Relaxed point defects in Co2Ga3 (P-3m1)

Each is one defect in a periodic cell, named by the atoms that it adds and removes. Nearby atoms may have rearranged, and its site needn't be the most stable one. Unless it was free, the lattice is the bulk crystal's, which may come from another functional.

One Co vacancy (Co23Ga36, net moment 11.3 μB), relaxed in r2SCAN:
59
Lattice="8.004 0 -4.8557 -4.002 6.9317 -4.8557 4.002 6.9317 4.8557" pbc="T T T"
Ga 1.998 5.762 -6.62
Ga 5.999 5.762 -6.619
Ga 4.002 9.242 -6.581
Co 2.012 8.093 -5.556
Co 5.992 8.094 -5.556
Co 3.998 4.621 -5.523
Ga 6.07 3.429 -4.895
Ga 0.012 6.935 -4.853
Ga 7.995 6.94 -4.853
Ga 2.005 3.461 -4.838
Ga 4.01 6.933 -4.837
Ga 1.998 10.39 -4.837
Ga 5.998 10.403 -4.837
Co 4.032 2.316 -4.199
Co 6.008 5.747 -4.194
Co -2.02 5.8 -4.199
Co 2.005 5.777 -4.191
Co 8.001 9.245 -4.191
Co -0.028 9.252 -4.194
Co 6.026 12.727 -4.194
Co 4.002 9.242 -4.149
Ga 5.973 1.137 -3.109
Ga -0.004 4.6 -3.085
Ga 4.014 4.614 -3.097
Ga 8.003 4.656 -3.109
Ga -1.971 8.07 -3.109
Ga 2 8.092 -3.102
Ga 5.999 8.084 -3.102
Ga 4.007 11.551 -3.102
Ga 8.005 11.567 -3.097
Ga 3.992 2.322 -1.764
Ga 2.005 5.778 -1.768
Ga 5.992 5.786 -1.764
Ga 10.02 5.78 -1.764
Ga 0.014 9.247 -1.764
Ga 8.001 9.245 -1.768
Ga 2.001 12.704 -1.768
Ga 0 2.311 -1.663
Ga 4.002 9.242 -1.747
Co 2.015 1.145 -0.67
Co 0.002 4.639 -0.67
Co 4.004 4.625 -0.667
Co 8.004 4.609 -0.7
Co 1.999 8.083 -0.656
Co 6.007 8.087 -0.656
Co 9.989 8.08 -0.67
Co 0.002 11.549 -0.667
Co 4 11.557 -0.656
Ga -0.002 0.077 -0.039
Ga 1.935 3.426 -0.039
Ga 3.996 6.931 0.018
Ga 8.001 6.92 0.003
Ga 2.003 10.403 0.018
Co 1.99 5.748 0.657
Co 6.002 5.773 0.664
Co 4.002 9.242 0.67
Ga 3.99 4.615 1.759
Ga 2.022 8.094 1.771
Ga 5.987 8.101 1.771

One Ga vacancy (Co24Ga35, net moment 15 μB), relaxed in r2SCAN:
59
Lattice="8.004 0 -4.8557 -4.002 6.9317 -4.8557 4.002 6.9317 4.8557" pbc="T T T"
Ga 2.008 5.759 -6.637
Ga 6.007 5.752 -6.631
Co 4.002 9.243 -6.485
Co 2.016 8.089 -5.554
Co 5.994 8.1 -5.554
Co 3.995 4.604 -5.531
Ga 4.006 7.004 -4.945
Ga 5.938 10.366 -4.945
Ga 7.995 0.003 -4.849
Ga 1.988 3.466 -4.843
Ga 6.01 3.472 -4.849
Ga -0.002 6.925 -4.849
Co 3.995 2.315 -4.2
Co -2.001 5.769 -4.2
Co 2.028 5.801 -4.21
Co 5.979 5.81 -4.213
Co 0.04 9.247 -4.213
Co 7.97 9.254 -4.21
Co 5.986 12.671 -4.213
Co 8.004 2.311 -4.064
Ga 6.027 1.166 -3.085
Ga 0.005 4.607 -3.106
Ga 4.01 4.634 -3.106
Ga 8.001 4.595 -3.085
Ga -2.023 8.103 -3.085
Ga 1.969 8.065 -3.117
Ga 6.038 8.071 -3.117
Ga 3.999 11.592 -3.117
Ga 7.989 11.554 -3.106
Ga 3.978 2.32 -1.775
Ga 1.996 5.763 -1.773
Ga 5.984 5.78 -1.781
Ga 10.025 5.793 -1.775
Ga 8.018 9.246 -1.773
Ga 0.012 9.258 -1.781
Ga 1.991 12.719 -1.773
Ga 0 2.311 -1.709
Ga 4.002 9.243 -1.716
Co 2 1.154 -0.653
Co 0.001 4.621 -0.653
Co 3.99 4.637 -0.675
Co 7.997 4.608 -0.699
Co 2.007 8.091 -0.705
Co 5.996 8.091 -0.705
Co 10.004 8.089 -0.653
Co 4.002 11.546 -0.705
Co 0.019 11.556 -0.675
Ga 6.063 3.426 -0.09
Ga 2.003 3.457 0.006
Ga 0.007 6.933 0.007
Ga 4.008 6.944 0.012
Ga 7.999 6.937 0.007
Ga 2.008 10.387 0.012
Co 6.01 5.742 0.646
Co 2.007 5.781 0.655
Co 4.002 9.243 0.716
Ga 4.008 4.608 1.75
Ga 2.011 8.099 1.75
Ga 5.988 8.09 1.75
